Relaxed structures from a DFT study of O at the Σ5 (210)[001] symmetric tilt grain boundary in fcc Ir

They can include metastable forms and reference structures, such as a clean host or a free molecule. Learned potentials proposed many of the starting structures, and made any amorphous part.

A periodic cell (Ir149O), relaxed in r2SCAN with the first 25 atoms held:
150
Lattice="9.6125 4.2988 0 0 8.5976 0 0 0 26.6006" pbc="T T T"
Ir 0 0.479 1.174
Ir 1.923 4.778 1.174
Ir 5.767 4.778 1.174
Ir 3.845 9.077 1.174
Ir 7.69 9.077 1.174
Ir 0 3.017 1.84
Ir 3.845 3.017 1.84
Ir 1.923 7.316 1.84
Ir 5.767 7.316 1.84
Ir 7.69 11.615 1.84
Ir 0 2.996 24.702
Ir 3.845 2.996 24.702
Ir 1.923 7.295 24.702
Ir 5.767 7.295 24.702
Ir 7.69 11.594 24.702
Ir 0 0.45 25.368
Ir 1.923 4.749 25.368
Ir 5.767 4.749 25.368
Ir 3.845 9.048 25.368
Ir 7.69 9.048 25.368
Ir 1.922 2.208 26.577
Ir 0 6.507 26.577
Ir 3.845 6.507 26.577
Ir 7.69 6.507 26.577
Ir 5.767 10.806 26.577
Ir 5.77 9.894 2.749
Ir 1.924 1.294 2.753
Ir 0.002 5.593 2.756
Ir 3.846 5.594 2.754
Ir 7.692 5.595 2.751
Ir 1.926 3.851 3.649
Ir 5.771 3.852 3.646
Ir 7.695 8.151 3.647
Ir 0.003 8.149 3.651
Ir 3.848 8.149 3.651
Ir 0.005 2.148 4.456
Ir 3.848 2.148 4.455
Ir 1.926 6.445 4.464
Ir 5.774 6.447 4.458
Ir 7.691 10.746 4.457
Ir 0.008 4.721 5.334
Ir 3.848 4.723 5.331
Ir 7.694 4.72 5.331
Ir 1.927 9.017 5.334
Ir 5.772 9.019 5.329
Ir 1.929 3.002 6.24
Ir 5.77 3.003 6.234
Ir 0.008 7.296 6.242
Ir 3.853 7.297 6.242
Ir 7.7 7.301 6.236
Ir 0.008 1.29 7.013
Ir 5.778 5.589 7.019
Ir 3.851 9.89 7.012
Ir 7.694 9.889 7.015
Ir 1.933 5.582 7.052
Ir 0.02 3.869 7.921
Ir 3.85 3.874 7.92
Ir 7.7 3.869 7.919
Ir 1.932 8.169 7.921
Ir 5.777 8.169 7.917
Ir 1.931 2.151 8.798
Ir 0.016 6.436 8.808
Ir 3.851 6.438 8.807
Ir 7.712 6.444 8.794
Ir 5.771 10.746 8.789
Ir 0.014 0.444 9.597
Ir 5.772 4.744 9.599
Ir 3.847 9.039 9.591
Ir 7.725 9.031 9.577
Ir 1.933 4.724 9.676
Ir 0.03 3.003 10.543
Ir 3.839 2.999 10.509
Ir 1.931 7.303 10.505
Ir 5.782 7.294 10.481
Ir 7.707 11.584 10.486
Ir 1.911 1.289 11.418
Ir 7.682 5.576 11.387
Ir 5.806 9.864 11.358
Ir 0.029 5.577 11.466
Ir 3.841 5.578 11.459
Ir 5.785 3.807 12.053
Ir 3.877 8.122 12.055
Ir 7.689 8.122 12.059
Ir 9.609 12.429 12.066
Ir 1.919 3.847 12.228
Ir 3.98 2.054 13.046
Ir 5.782 6.398 13.241
Ir 9.551 6.367 13.218
Ir 1.929 6.388 13.307
Ir 7.682 10.688 13.267
O 2.724 2.846 14.421
Ir 5.771 3.878 14.466
Ir 3.845 8.18 14.46
Ir 7.701 8.153 14.469
Ir 9.57 12.421 14.469
Ir 1.778 1.243 15.144
Ir 3.875 5.648 15.146
Ir 7.685 5.614 15.129
Ir 5.751 9.92 15.132
Ir 9.59 9.886 15.155
Ir 1.912 7.297 16.005
Ir 5.764 7.344 16.044
Ir 9.609 7.338 16.017
Ir 3.86 3.129 16.083
Ir 7.669 11.613 16.055
Ir 1.908 4.752 16.895
Ir 5.769 4.761 16.942
Ir 9.604 4.766 16.939
Ir 3.829 9.078 16.927
Ir 7.666 9.057 16.937
Ir 1.901 2.183 17.729
Ir 3.832 6.467 17.731
Ir 9.607 10.758 17.736
Ir 7.682 6.462 17.756
Ir 5.744 10.767 17.761
Ir 3.832 3.899 18.625
Ir 7.681 3.884 18.63
Ir 1.917 8.193 18.617
Ir 5.753 8.195 18.625
Ir 9.608 8.196 18.604
Ir 1.917 5.599 19.504
Ir 5.774 5.61 19.516
Ir 9.605 5.601 19.518
Ir 3.83 9.9 19.524
Ir 7.68 9.904 19.518
Ir 1.915 3.015 20.299
Ir 5.756 3.009 20.316
Ir 3.84 7.304 20.301
Ir 7.686 7.314 20.304
Ir 9.607 11.604 20.299
Ir 3.842 4.724 21.211
Ir 7.688 4.722 21.211
Ir 1.915 9.023 21.209
Ir 5.76 9.02 21.209
Ir 9.606 9.021 21.206
Ir 3.841 2.144 22.085
Ir 1.92 6.438 22.064
Ir 5.765 6.441 22.083
Ir 9.608 6.442 22.081
Ir 7.685 10.741 22.082
Ir 1.917 3.837 22.893
Ir 5.763 3.842 22.893
Ir 3.842 8.138 22.892
Ir 7.687 8.142 22.891
Ir 9.61 12.437 22.892
Ir 1.921 1.278 23.787
Ir -0.001 5.58 23.786
Ir 3.842 5.583 23.79
Ir 7.688 5.581 23.789
Ir 5.764 9.88 23.788

A slab (Ir150O), relaxed in r2SCAN with the first 25 atoms held:
151
Lattice="9.6125 4.2988 0 0 8.5976 0 0 0 38" pbc="T T F"
Ir 3.841 2.992 17.566
Ir 1.919 7.29 17.566
Ir 5.764 7.291 17.566
Ir 9.609 7.291 17.566
Ir 7.686 11.589 17.566
Ir 1.919 4.738 18.228
Ir 5.764 4.738 18.228
Ir 9.609 4.738 18.228
Ir 3.841 9.037 18.228
Ir 7.686 9.037 18.228
Ir 1.919 2.225 19.44
Ir 3.841 6.523 19.44
Ir 7.686 6.523 19.44
Ir 5.764 10.822 19.44
Ir 9.609 10.822 19.44
Ir 1.919 4.814 20.633
Ir 5.764 4.814 20.633
Ir 9.609 4.814 20.633
Ir 3.841 9.113 20.633
Ir 7.686 9.113 20.633
Ir 3.841 3.043 21.301
Ir 1.919 7.341 21.301
Ir 5.764 7.341 21.301
Ir 9.609 7.341 21.301
Ir 7.686 11.64 21.301
Ir 0 2.115 6.498
Ir 3.845 2.115 6.498
Ir 1.922 6.414 6.498
Ir 5.767 6.414 6.498
Ir 7.689 10.713 6.498
Ir 1.921 3.824 7.243
Ir 5.766 3.823 7.243
Ir 3.843 8.122 7.243
Ir 7.688 8.122 7.243
Ir 9.611 12.421 7.243
Ir 1.921 1.226 7.984
Ir 3.843 5.525 7.984
Ir 7.688 5.524 7.984
Ir 5.766 9.823 7.984
Ir 9.611 9.823 7.984
Ir 3.843 3.009 8.925
Ir 1.921 7.308 8.925
Ir 5.765 7.308 8.925
Ir 9.611 7.308 8.925
Ir 7.688 11.607 8.925
Ir 1.92 4.728 9.799
Ir 5.765 4.728 9.799
Ir 9.61 4.728 9.799
Ir 3.843 9.027 9.799
Ir 7.688 9.027 9.799
Ir 1.92 2.124 10.61
Ir 3.843 6.423 10.61
Ir 7.688 6.423 10.61
Ir 5.765 10.722 10.61
Ir 9.61 10.722 10.61
Ir 3.842 3.847 11.49
Ir 7.687 3.847 11.49
Ir 1.92 8.145 11.49
Ir 5.765 8.146 11.49
Ir 9.61 8.146 11.49
Ir 1.919 5.561 12.368
Ir 5.764 5.561 12.368
Ir 9.609 5.561 12.368
Ir 3.841 9.86 12.368
Ir 7.686 9.86 12.368
Ir 1.92 2.974 13.17
Ir 5.765 2.974 13.17
Ir 3.842 7.273 13.17
Ir 7.687 7.273 13.17
Ir 9.61 11.572 13.17
Ir 3.842 4.699 14.085
Ir 7.687 4.699 14.085
Ir 1.919 8.998 14.085
Ir 5.764 8.998 14.085
Ir 9.609 8.998 14.085
Ir 3.842 2.119 14.94
Ir 1.919 6.417 14.94
Ir 5.765 6.417 14.94
Ir 9.61 6.417 14.941
Ir 7.687 10.716 14.94
Ir 1.919 3.819 15.751
Ir 5.764 3.819 15.751
Ir 3.842 8.117 15.75
Ir 7.687 8.117 15.751
Ir 9.609 12.416 15.751
Ir 1.918 1.273 16.656
Ir 3.841 5.572 16.656
Ir 7.686 5.571 16.657
Ir 5.763 9.87 16.656
Ir 9.608 9.87 16.657
Ir 1.918 1.323 22.216
Ir 3.841 5.622 22.213
Ir 7.686 5.62 22.222
Ir 5.764 9.921 22.216
Ir 9.609 9.92 22.222
Ir 1.919 3.885 23.096
Ir 5.765 3.884 23.097
Ir 3.842 8.185 23.094
Ir 7.687 8.184 23.098
Ir 9.61 12.483 23.098
Ir 3.841 2.183 23.91
Ir 1.921 6.48 23.914
Ir 5.761 6.48 23.913
Ir 9.608 6.481 23.915
Ir 7.687 10.78 23.915
Ir 0 4.752 24.8
Ir 3.842 4.758 24.802
Ir 7.684 4.751 24.8
Ir 1.917 9.051 24.799
Ir 5.767 9.051 24.799
Ir 1.917 3.037 25.668
Ir 5.765 3.037 25.668
Ir 3.841 7.343 25.66
Ir 7.689 7.34 25.677
Ir 9.606 11.639 25.677
Ir 1.925 5.634 26.499
Ir 5.759 5.633 26.499
Ir 9.601 5.631 26.501
Ir 3.843 9.925 26.49
Ir 7.695 9.93 26.5
Ir 3.841 3.907 27.367
Ir 7.687 3.901 27.395
Ir 1.913 8.208 27.379
Ir 5.77 8.207 27.379
Ir 9.609 8.2 27.395
Ir 1.915 2.204 28.212
Ir 0.007 6.503 28.209
Ir 3.843 6.497 28.243
Ir 7.679 6.503 28.209
Ir 5.771 10.802 28.211
Ir 3.842 9.073 29.047
Ir 1.904 4.785 29.057
Ir 5.779 4.784 29.057
Ir 9.599 4.802 29.08
Ir 7.697 9.102 29.08
Ir 3.843 2.982 29.895
Ir 1.921 7.314 30.004
Ir 5.766 7.315 30.004
Ir 0.031 3.014 30.095
Ir 7.657 11.611 30.098
Ir 1.927 1.297 30.753
Ir 0.003 5.597 30.759
Ir 7.682 5.598 30.759
Ir 3.844 5.671 30.823
Ir 5.759 9.895 30.753
Ir 2.043 3.895 31.523
Ir 5.644 3.895 31.523
Ir 0.014 8.179 31.502
Ir 3.844 8.247 31.504
Ir 7.675 8.179 31.502
O 3.841 4.456 32.452

A slab (Ir150O), relaxed in r2SCAN with the first 25 atoms held:
151
Lattice="9.6125 4.2988 0 0 8.5976 0 0 0 38" pbc="T T F"
Ir 3.841 2.992 17.566
Ir 1.919 7.29 17.566
Ir 5.764 7.291 17.566
Ir 9.609 7.291 17.566
Ir 7.686 11.589 17.566
Ir 1.919 4.738 18.228
Ir 5.764 4.738 18.228
Ir 9.609 4.738 18.228
Ir 3.841 9.037 18.228
Ir 7.686 9.037 18.228
Ir 1.919 2.225 19.44
Ir 3.841 6.523 19.44
Ir 7.686 6.523 19.44
Ir 5.764 10.822 19.44
Ir 9.609 10.822 19.44
Ir 1.919 4.814 20.633
Ir 5.764 4.814 20.633
Ir 9.609 4.814 20.633
Ir 3.841 9.113 20.633
Ir 7.686 9.113 20.633
Ir 3.841 3.043 21.301
Ir 1.919 7.341 21.301
Ir 5.764 7.341 21.301
Ir 9.609 7.341 21.301
Ir 7.686 11.64 21.301
Ir -0.001 2.116 6.497
Ir 3.845 2.116 6.497
Ir 1.922 6.415 6.497
Ir 5.767 6.415 6.497
Ir 7.689 10.714 6.497
Ir 1.921 3.824 7.242
Ir 5.766 3.824 7.242
Ir 3.843 8.123 7.242
Ir 7.688 8.123 7.242
Ir 9.611 12.422 7.242
Ir 1.921 1.227 7.983
Ir 3.843 5.525 7.984
Ir 7.688 5.525 7.984
Ir 5.766 9.824 7.984
Ir 9.611 9.824 7.984
Ir 3.843 3.01 8.925
Ir 1.92 7.308 8.924
Ir 5.765 7.308 8.924
Ir 9.61 7.308 8.924
Ir 7.688 11.607 8.925
Ir 1.92 4.729 9.798
Ir 5.765 4.729 9.798
Ir 9.61 4.729 9.798
Ir 3.843 9.028 9.798
Ir 7.688 9.028 9.798
Ir 1.92 2.125 10.61
Ir 3.842 6.424 10.61
Ir 7.687 6.424 10.61
Ir 5.765 10.723 10.609
Ir 9.61 10.723 10.61
Ir 3.842 3.847 11.489
Ir 7.687 3.847 11.489
Ir 1.92 8.146 11.489
Ir 5.765 8.146 11.489
Ir 9.61 8.146 11.489
Ir 1.919 5.562 12.367
Ir 5.764 5.561 12.367
Ir 9.609 5.561 12.367
Ir 3.841 9.86 12.367
Ir 7.686 9.86 12.367
Ir 1.92 2.975 13.17
Ir 5.765 2.975 13.169
Ir 3.842 7.273 13.169
Ir 7.687 7.273 13.169
Ir 9.61 11.572 13.169
Ir 3.842 4.7 14.084
Ir 7.687 4.7 14.084
Ir 1.919 8.999 14.084
Ir 5.764 8.999 14.084
Ir 9.609 8.999 14.084
Ir 3.842 2.119 14.94
Ir 1.92 6.418 14.94
Ir 5.764 6.418 14.94
Ir 9.609 6.418 14.94
Ir 7.687 10.717 14.94
Ir 1.919 3.819 15.75
Ir 5.764 3.819 15.751
Ir 3.842 8.118 15.751
Ir 7.687 8.118 15.751
Ir 9.609 12.417 15.751
Ir 1.919 1.273 16.656
Ir 3.841 5.572 16.656
Ir 7.686 5.572 16.656
Ir 5.763 9.87 16.656
Ir 9.608 9.87 16.656
Ir 1.917 1.323 22.215
Ir 3.842 5.623 22.216
Ir 7.686 5.623 22.219
Ir 5.764 9.921 22.218
Ir 9.608 9.92 22.217
Ir 1.92 3.885 23.096
Ir 5.764 3.885 23.099
Ir 3.843 8.184 23.098
Ir 7.687 8.185 23.098
Ir 9.608 12.482 23.096
Ir 3.839 2.181 23.914
Ir 1.92 6.482 23.912
Ir 5.765 6.481 23.913
Ir 9.609 6.479 23.917
Ir 7.686 10.78 23.914
Ir 3.843 4.752 24.799
Ir 7.69 4.753 24.798
Ir 1.924 9.054 24.8
Ir 5.763 9.054 24.799
Ir 9.608 9.053 24.798
Ir 1.916 3.042 25.664
Ir 5.767 3.042 25.674
Ir 3.845 7.336 25.671
Ir 7.686 7.338 25.676
Ir 9.61 11.636 25.669
Ir 0.008 1.33 26.5
Ir 1.918 5.628 26.495
Ir 5.767 5.63 26.498
Ir 3.839 9.932 26.5
Ir 7.681 9.931 26.501
Ir 3.839 3.91 27.38
Ir 7.687 3.902 27.386
Ir 1.922 8.209 27.379
Ir 5.762 8.205 27.386
Ir 9.61 8.207 27.375
Ir 0.002 6.509 28.216
Ir 3.845 6.505 28.214
Ir 7.694 6.514 28.215
Ir 5.75 10.795 28.202
Ir 1.916 2.199 28.25
Ir 9.589 4.782 29.045
Ir 1.914 4.784 29.065
Ir 5.769 4.777 29.064
Ir 3.825 9.092 29.082
Ir 7.692 9.101 29.071
Ir 0.004 3.022 29.997
Ir 3.834 3.003 30.013
Ir 1.95 7.295 29.964
Ir 5.782 7.297 30.001
Ir 7.699 11.616 30.052
Ir 7.685 5.603 30.74
Ir 3.859 5.598 30.762
Ir 5.772 9.902 30.765
Ir 9.607 9.935 30.77
Ir 1.981 1.368 30.876
Ir 5.752 3.877 31.493
Ir 1.921 3.97 31.513
Ir 3.899 8.141 31.499
Ir 0.051 8.187 31.529
Ir 7.692 8.198 31.503
O 1.233 0.63 32.565

A slab (Ir149O), relaxed in r2SCAN with the first 25 atoms held:
150
Lattice="9.6125 4.2988 0 0 8.5976 0 0 0 38" pbc="T T F"
Ir 3.841 2.992 17.566
Ir 1.919 7.29 17.566
Ir 5.764 7.291 17.566
Ir 9.609 7.291 17.566
Ir 7.686 11.589 17.566
Ir 1.919 4.738 18.228
Ir 5.764 4.738 18.228
Ir 9.609 4.738 18.228
Ir 3.841 9.037 18.228
Ir 7.686 9.037 18.228
Ir 1.919 2.225 19.44
Ir 3.841 6.523 19.44
Ir 7.686 6.523 19.44
Ir 5.764 10.822 19.44
Ir 9.609 10.822 19.44
Ir 1.919 4.814 20.633
Ir 5.764 4.814 20.633
Ir 9.609 4.814 20.633
Ir 3.841 9.113 20.633
Ir 7.686 9.113 20.633
Ir 3.841 3.043 21.301
Ir 1.919 7.341 21.301
Ir 5.764 7.341 21.301
Ir 9.609 7.341 21.301
Ir 7.686 11.64 21.301
Ir 0 2.116 6.497
Ir 3.845 2.116 6.497
Ir 1.922 6.415 6.497
Ir 5.767 6.415 6.497
Ir 7.69 10.714 6.497
Ir 1.921 3.824 7.242
Ir 5.766 3.824 7.242
Ir 3.843 8.123 7.242
Ir 7.688 8.123 7.242
Ir 9.611 12.422 7.242
Ir 1.921 1.226 7.983
Ir 3.844 5.525 7.983
Ir 7.689 5.525 7.983
Ir 5.766 9.824 7.983
Ir 9.611 9.824 7.983
Ir 3.843 3.009 8.924
Ir 1.921 7.308 8.924
Ir 5.766 7.308 8.924
Ir 9.611 7.308 8.924
Ir 7.688 11.607 8.924
Ir 1.92 4.729 9.798
Ir 5.766 4.729 9.798
Ir 9.611 4.729 9.798
Ir 3.843 9.028 9.798
Ir 7.688 9.027 9.798
Ir 1.92 2.125 10.61
Ir 3.843 6.423 10.61
Ir 7.688 6.423 10.61
Ir 5.765 10.722 10.609
Ir 9.61 10.722 10.61
Ir 3.842 3.847 11.489
Ir 7.687 3.847 11.489
Ir 1.92 8.146 11.489
Ir 5.765 8.146 11.489
Ir 9.61 8.146 11.489
Ir 1.919 5.561 12.367
Ir 5.764 5.561 12.367
Ir 9.609 5.561 12.367
Ir 3.841 9.86 12.367
Ir 7.686 9.86 12.367
Ir 1.92 2.974 13.169
Ir 5.765 2.974 13.169
Ir 3.842 7.273 13.169
Ir 7.687 7.273 13.169
Ir 9.61 11.572 13.169
Ir 3.842 4.7 14.084
Ir 7.687 4.699 14.084
Ir 1.919 8.998 14.084
Ir 5.764 8.998 14.084
Ir 9.609 8.998 14.084
Ir 3.842 2.119 14.94
Ir 1.92 6.417 14.94
Ir 5.764 6.418 14.94
Ir 9.609 6.418 14.94
Ir 7.687 10.716 14.94
Ir 1.919 3.818 15.749
Ir 5.764 3.819 15.751
Ir 3.841 8.118 15.751
Ir 7.687 8.117 15.751
Ir 9.61 12.417 15.751
Ir 1.918 1.273 16.655
Ir 3.841 5.572 16.656
Ir 7.686 5.572 16.657
Ir 5.763 9.87 16.657
Ir 9.608 9.87 16.656
Ir 1.919 1.32 22.216
Ir 3.841 5.625 22.215
Ir 7.688 5.622 22.221
Ir 5.762 9.921 22.221
Ir 9.609 9.923 22.216
Ir 1.919 3.883 23.086
Ir 5.764 3.887 23.097
Ir 3.843 8.184 23.096
Ir 7.687 8.186 23.097
Ir 9.608 12.483 23.095
Ir 3.839 2.183 23.915
Ir 1.919 6.476 23.925
Ir 5.765 6.482 23.914
Ir 9.611 6.482 23.915
Ir 7.685 10.78 23.913
Ir 3.849 4.753 24.802
Ir 7.692 4.752 24.795
Ir 5.759 9.05 24.795
Ir 1.92 9.059 24.802
Ir 9.602 9.053 24.802
Ir 5.762 3.044 25.669
Ir 1.919 3.051 25.653
Ir 3.848 7.333 25.674
Ir 7.689 7.343 25.668
Ir 9.602 11.632 25.673
Ir 0.006 1.334 26.499
Ir 1.92 5.625 26.48
Ir 5.783 5.639 26.508
Ir 3.834 9.931 26.5
Ir 7.669 9.938 26.509
Ir 3.842 3.912 27.385
Ir 7.684 3.907 27.389
Ir 1.919 8.202 27.364
Ir 5.768 8.205 27.389
Ir 9.61 8.211 27.384
Ir 1.92 2.22 28.25
Ir 0.001 6.496 28.204
Ir 3.84 6.496 28.203
Ir 7.701 6.503 28.2
Ir 5.751 10.803 28.2
Ir 1.92 4.762 29.12
Ir 5.792 4.795 29.069
Ir 9.598 4.786 29.052
Ir 3.854 9.085 29.053
Ir 7.66 9.093 29.069
Ir 1.922 7.238 29.909
Ir 0.039 3.043 29.998
Ir 3.802 3.043 29.999
Ir 5.736 7.324 30.096
Ir 7.718 11.622 30.094
Ir 1.922 1.313 30.73
Ir 3.879 5.6 30.72
Ir 9.574 9.9 30.722
Ir 7.699 5.613 30.754
Ir 5.753 9.912 30.753
Ir 5.731 3.878 31.473
Ir 0.109 8.19 31.515
Ir 3.733 8.189 31.516
Ir 7.725 8.177 31.473
O 1.917 8.802 32.418
